Relaxed point defects in BaSr3Ti4O12 (I4mm)

Each is one defect in a periodic cell, named by the atoms that it adds and removes. Nearby atoms may have rearranged, and its site needn't be the most stable one. Unless it was free, the lattice is the bulk crystal's, which may come from another functional.

Lu in place of one Ti atom (Ba4LuO48Sr12Ti15, charge -1), loosely relaxed in r2SCAN:
80
Lattice="-7.8444 7.8444 0 7.8444 7.8444 0 0 7.8444 -7.9272" pbc="T T T"
Ba -0.003 7.854 -7.898
Sr -0.033 11.779 -7.876
Sr 3.895 11.768 -7.868
O -1.995 13.731 -7.922
O 5.85 13.736 -7.92
O 2.025 13.818 -7.925
O -5.815 13.858 -7.906
Ba -0.019 15.689 -7.882
O -2.123 17.634 -7.909
Sr -3.925 11.797 -7.814
Sr -3.939 15.701 -7.847
Sr 3.938 15.665 -7.793
O 2.178 17.516 -7.756
Sr -0.068 19.646 -7.848
O 0.005 9.859 -6.083
O 1.998 11.781 -6.087
O -1.95 11.773 -5.972
O 0.014 13.685 -5.956
O 0.014 17.7 -6.041
O -1.957 19.616 -5.984
O 1.987 19.621 -6.05
O 0.012 21.543 -5.955
O -1.935 7.84 -5.903
Ti 1.896 9.829 -5.915
Ti -5.937 13.726 -5.861
Ti -1.994 13.733 -5.859
Ti 5.843 13.724 -5.853
O -3.896 13.764 -5.927
O 3.945 13.768 -5.919
O -1.937 15.688 -5.897
Ti 1.906 17.667 -5.89
O 1.967 7.847 -5.823
O -3.879 9.759 -5.786
Ti -1.998 9.804 -5.843
O 3.943 9.762 -5.826
Ti 1.908 13.727 -5.848
O 1.96 15.668 -5.786
Ti -2.006 17.648 -5.847
O 1.779 9.953 -4.073
O -1.888 5.872 -3.967
O -1.807 9.819 -3.972
O -5.928 13.61 -3.987
O 1.913 13.64 -3.963
O -1.904 13.726 -3.969
O -1.779 17.671 -3.986
Sr -0.021 3.915 -3.883
Sr -0.044 7.813 -3.949
Sr -3.97 7.852 -3.901
Ba -3.941 11.76 -3.916
Sr -0.082 11.791 -3.897
Ba 3.928 11.781 -3.934
Sr -3.941 15.63 -3.942
Sr -0.005 15.695 -3.915
O 1.841 17.731 -3.945
O 1.818 7.704 -2.179
O 4.065 9.6 -2.159
O -3.921 9.673 -2.079
O 1.873 15.706 -2.094
O 3.943 6.031 -1.988
O -3.88 6.073 -1.999
O -1.825 7.845 -2.019
O -1.791 15.671 -2.021
O 0.032 2.1 -1.875
O 0.007 5.71 -1.932
Ti -2.013 5.9 -1.892
Ti 1.909 5.865 -1.886
Ti -5.897 9.808 -1.922
Ti -2.001 9.808 -1.875
Lu 1.965 9.802 -1.937
Ti 5.877 9.8 -1.888
O -5.757 11.752 -1.863
O -2.096 11.793 -1.928
O 5.797 11.767 -1.931
O 0.023 13.581 -1.935
Ti -2.02 13.744 -1.891
Ti 1.918 13.743 -1.876
O -0.136 10.03 -1.815
O 2.185 11.908 -1.798
O -5.736 9.722 -0.013
O 5.755 9.795 -0.001

Lu in place of one Ti atom (Ba4LuO48Sr12Ti15, charge +1), loosely relaxed in r2SCAN:
80
Lattice="-7.8444 7.8444 0 7.8444 7.8444 0 0 7.8444 -7.9272" pbc="T T T"
Ba 0.007 7.832 -7.893
Sr 0.044 11.818 -7.903
Sr 3.938 11.769 -7.903
O -1.97 13.741 -7.888
O -5.855 13.816 -7.853
O 2.005 13.784 -7.871
Sr -3.908 15.719 -7.925
Ba 0.019 15.722 -7.897
Sr -3.879 11.877 -7.791
O 5.861 13.712 -7.844
O -2.081 17.664 -7.835
Sr -0.066 19.671 -7.84
Sr 3.967 15.614 -7.719
O 2.06 17.652 -7.739
O -0.062 9.85 -6.077
Ti -1.956 9.816 -5.99
O 1.925 11.801 -6.029
Ti -5.864 13.738 -5.966
Ti -1.92 13.748 -5.986
Ti 1.984 13.731 -5.96
Ti -1.958 17.661 -5.979
O -0.009 5.891 -5.882
Ti 1.976 9.821 -5.942
O 3.893 9.801 -5.877
O -1.948 11.779 -5.95
O 5.919 11.774 -5.888
O -3.921 13.736 -5.933
O -0.013 13.729 -5.905
O 3.92 13.743 -5.871
Ti 5.919 13.732 -5.934
O -1.978 15.689 -5.888
Ti 1.989 17.664 -5.897
O 1.905 19.637 -5.919
O -1.984 7.853 -5.849
O 1.953 7.859 -5.829
O -3.927 9.79 -5.782
O 1.968 15.689 -5.797
O -0.045 17.657 -5.843
Sr -3.852 15.584 -4.169
O 1.762 9.948 -4.072
Sr -0.067 11.825 -4.066
Sr -0.005 7.832 -4.014
Sr -3.913 7.859 -3.957
Sr -7.814 11.793 -3.99
Ba -3.906 11.771 -3.956
Ba 3.943 11.807 -3.986
Sr 0.012 15.691 -3.996
O 1.946 5.842 -3.908
O -1.9 5.888 -3.906
O -1.849 9.832 -3.926
O -5.977 9.867 -3.874
O -1.923 13.745 -3.917
O 1.899 13.692 -3.91
O 5.782 9.766 -3.829
Ti 1.992 5.765 -1.997
Ti -1.992 5.955 -1.993
O -3.862 6.161 -1.978
O 2.07 7.82 -2.038
O -1.837 7.875 -1.981
O 3.415 8.51 -1.997
O -3.932 9.68 -1.991
Ti -5.807 9.77 -1.97
Ti 6.064 9.832 -1.969
Ti -1.962 9.854 -2.031
Lu 1.904 9.997 -1.951
Ti -1.984 13.757 -1.991
Ti 1.934 13.764 -2.006
O 1.846 15.72 -2.018
O -0.009 2.125 -1.88
O 2.034 3.915 -1.85
O 0.064 5.856 -1.938
O 3.946 5.902 -1.92
O 5.712 11.735 -1.88
O -2.08 11.774 -1.896
O 0.027 13.555 -1.923
O -1.842 15.686 -1.946
O -0.136 10.001 -1.774
O 2.381 11.972 -1.789
O -5.815 9.77 -0.002
O 5.633 9.778 -0.008
